Relaxed structures: Pm-3m TiIr3(110) on P63/mmc MnAs(10-10)

1 cell of TiIr3(110) on 1 of MnAs(10-10), with [001] along [1-210]; the film is strained by +4.7% and −2.7% in the plane and +0.3% along its normal. The learned potential PET-MAD placed the film on the substrate, for up to three pairs of terminations. DFT then relaxed up to 6 Å on each side of the interface, with the rest of the substrate held and the rest of the film rigid, and the same atoms of each slab alone.

The interface (8 As, 15 Ir, 8 Mn and 5 Ti atoms), relaxed in r2SCAN+rVV10:
36
Lattice="3.736 0 0 0 5.6858 0 0 0 38.4" pbc="T T F"
As 0 1.421 6.56
Mn 1.868 0 7.639
Mn 1.868 2.843 7.639
As 0 4.264 8.717
As 1.868 1.421 9.796
Mn 0 0 10.874
Mn 0 2.843 10.874
As 1.868 4.264 11.953
As 0 1.421 13.031
Mn 1.868 2.844 14.123
Mn 1.868 5.683 14.107
As 0 4.275 15.207
As 1.868 1.383 16.276
Mn 0 2.743 17.333
Mn 0 0.059 17.385
As 1.868 4.289 18.218
Ir 0 1.34 19.645
Ir 0 4.131 19.7
Ir 1.868 2.683 21.027
Ti 1.868 5.635 21.019
Ir 0 1.276 22.383
Ir 0 4.138 22.361
Ti 1.868 2.72 23.716
Ir 1.868 5.546 23.732
Ir 0 1.282 25.086
Ir 3.736 4.128 25.082
Ir 1.867 2.704 26.445
Ti 1.868 5.547 26.446
Ir 0 1.28 27.808
Ir 0 4.13 27.808
Ti 1.867 2.707 29.148
Ir 1.868 5.546 29.172
Ir 0.002 1.272 30.577
Ir 0 4.133 30.576
Ir 1.87 2.7 31.745
Ti 1.87 5.549 31.678

The strained slab of Pm-3m TiIr3(110) alone (15 Ir and 5 Ti atoms), relaxed in r2SCAN+rVV10:
20
Lattice="3.736 0 0 0 5.6858 0 0 0 25.6" pbc="T T F"
Ir 3.735 1.207 6.805
Ir 3.735 4.23 6.805
Ir 1.867 2.719 8.047
Ti 1.867 5.563 8.071
Ir 3.735 1.31 9.415
Ir 3.735 4.127 9.415
Ti 1.867 2.719 10.794
Ir 1.867 5.562 10.788
Ir 3.735 1.295 12.129
Ir 3.735 4.141 12.126
Ir 1.866 2.718 13.489
Ti 1.867 5.56 13.489
Ir 3.735 1.293 14.851
Ir 3.735 4.143 14.852
Ti 1.865 2.721 16.192
Ir 1.867 5.559 16.215
Ir 0.001 1.286 17.62
Ir 3.735 4.146 17.619
Ti 1.869 5.562 18.722
Ir 1.869 2.713 18.789

The interface (8 As, 15 Ir, 8 Mn and 5 Ti atoms), relaxed in r2SCAN+rVV10:
36
Lattice="3.736 0 0 0 5.6858 0 0 0 38.4" pbc="T T F"
As 0 1.421 6.558
Mn 1.868 0 7.636
Mn 1.868 2.843 7.636
As 0 4.264 8.715
As 1.868 1.421 9.793
Mn 0 0 10.872
Mn 0 2.843 10.872
As 1.868 4.264 11.95
As 0 1.421 13.029
Mn 1.868 2.844 14.09
Mn 1.868 5.682 14.106
As 0 4.237 15.181
As 1.868 1.437 16.23
Mn 0 0.012 17.269
Mn 0 2.787 17.353
As 1.868 4.582 18.599
Ir 0 0.707 19.779
Ti 3.736 3.315 20.063
Ir 1.868 1.936 21.189
Ir 1.868 4.857 21.164
Ir 3.736 3.45 22.563
Ti 0 0.583 22.659
Ir 1.868 2.005 23.916
Ir 1.868 4.874 23.901
Ir 3.736 0.587 25.293
Ti 0 3.429 25.294
Ir 1.868 2.007 26.657
Ir 1.868 4.853 26.654
Ti 0 0.592 28.028
Ir 0.002 3.43 27.996
Ir 1.868 2.017 29.364
Ir 1.87 4.845 29.364
Ti 0.003 3.439 30.742
Ir 0.003 0.59 30.764
Ir 1.871 2.079 31.97
Ir 1.869 4.791 31.971

The strained slab of Pm-3m TiIr3(110) alone (15 Ir and 5 Ti atoms), relaxed in r2SCAN+rVV10:
20
Lattice="3.736 0 0 0 5.6858 0 0 0 25.6" pbc="T T F"
Ir 0 0.509 6.817
Ti 0 3.354 6.873
Ir 1.868 1.926 7.983
Ir 1.868 4.777 7.983
Ti 0 0.511 9.425
Ir 0 3.351 9.382
Ir 1.868 1.919 10.741
Ir 1.868 4.786 10.741
Ir 0 0.509 12.112
Ti 0 3.352 12.113
Ir 1.868 1.929 13.476
Ir 1.868 4.776 13.473
Ti 0 0.514 14.846
Ir 0.002 3.352 14.814
Ir 1.868 1.939 16.182
Ir 1.87 4.767 16.183
Ir 0.003 0.512 17.582
Ti 0.004 3.361 17.561
Ir 1.871 2.001 18.789
Ir 1.87 4.713 18.789
